Relaxed point defects in HfTi2N4 (Pnma)

Each is one defect in a periodic cell, named by the atoms that it adds and removes. Nearby atoms may have rearranged, and its site needn't be the most stable one. Unless it was free, the lattice is the bulk crystal's, which may come from another functional.

One N vacancy (Hf16N63Ti32), relaxed in r2SCAN:
111
Lattice="-9.0151 -5.9837 0 0 5.9837 10.6132 -18.0303 11.9674 21.2264" pbc="T T T"
Ti -5.274 -2.264 1.186
N -4.776 -0.745 2.282
N -9.264 -3.744 3.024
N -2.632 0.748 3.343
Hf -6.772 -0.745 3.654
Ti -9.727 -2.245 4.205
N -5.268 0.748 4.466
N -7.805 -2.245 4.963
N -10.209 -0.773 5.628
N -3.743 2.248 6.148
Ti -8.286 -0.755 6.436
Ti -14.205 -2.232 6.504
Ti -5.2 0.748 6.458
Hf -2.236 3.748 6.983
N -6.38 2.244 7.294
N -8.783 0.748 7.579
N -4.243 3.732 8.339
N -10.943 -0.717 8.605
N -10.943 2.213 8.605
Hf -6.784 0.748 8.952
Hf -6.723 3.755 8.967
Ti -9.762 0.748 9.465
Ti -9.673 3.744 9.467
Ti -12.739 2.41 9.639
Ti -3.724 5.07 9.639
N -8.286 2.235 9.767
N -8.276 5.217 9.797
N -5.66 5.279 10.189
N -5.729 2.238 10.285
N -12.295 0.748 10.91
N -12.31 3.709 10.944
N -9.765 0.748 11.464
N -9.785 3.734 11.463
Ti -14.218 0.748 11.71
Ti -8.338 2.237 11.766
Ti -14.289 3.76 11.799
Ti -8.363 5.245 11.794
Hf -11.265 2.231 12.319
Hf -11.302 5.235 12.29
N -7.138 3.75 12.591
N -7.145 6.732 12.576
N -13.791 2.241 12.895
N -13.744 5.235 12.896
N -18.303 2.255 13.628
N -9.288 5.225 13.628
N -11.652 6.732 13.95
N -11.656 3.742 13.954
Hf -15.787 2.241 14.267
Hf -15.821 5.234 14.274
Ti -18.742 3.741 14.818
Ti -12.825 5.202 14.77
Ti -9.708 6.732 14.755
Ti -3.825 8.222 14.77
N -14.275 3.762 15.1
N -14.321 6.732 15.057
N -16.82 3.741 15.576
N -7.804 6.732 15.567
N -10.209 8.253 16.242
N -19.222 5.233 16.276
N -12.767 5.329 16.848
N -12.767 8.135 16.848
Ti -14.233 6.732 16.957
Ti -8.286 8.234 17.049
Ti -23.22 3.728 17.117
Ti -17.316 5.235 17.063
Hf -11.146 6.732 17.489
Hf -11.251 9.715 17.596
N -15.363 5.264 17.94
N -15.363 8.2 17.94
N -17.78 6.732 18.226
N -8.745 9.722 18.213
N -13.258 9.731 18.952
N -19.908 5.237 19.251
N -19.908 8.226 19.251
Hf -15.87 6.732 19.572
Hf -15.738 9.709 19.58
Ti -18.773 6.732 20.076
Ti -18.688 9.719 20.08
Ti -12.818 11.266 20.079
N -17.291 8.247 20.41
N -17.301 11.228 20.38
N -14.675 8.184 20.802
N -14.744 11.225 20.898
N -21.332 6.732 21.549
N -21.325 9.755 21.558
N -18.808 6.732 22.078
N -18.8 9.73 22.076
Ti -23.277 6.732 22.333
Ti -17.378 8.218 22.407
Ti -17.354 11.226 22.379
Hf -20.317 8.229 22.903
Hf -20.281 11.232 22.933
N -16.154 9.713 23.204
N -16.154 12.715 23.203
N -22.76 8.229 23.509
N -18.279 11.224 24.251
N -20.672 9.722 24.567
Hf -24.836 8.229 24.887
Ti -21.855 11.225 25.384
Ti -18.73 12.715 25.414
Ti -12.825 14.245 25.383
N -23.29 9.701 25.713
N -16.821 12.715 26.206
N -19.222 14.214 26.89
N -21.774 11.215 27.374
Ti -17.316 14.213 27.677
Hf -20.25 12.715 28.168
N -24.41 11.219 28.52
N -17.76 15.709 28.827
N -22.278 12.715 29.537
Ti -21.833 14.165 30.692
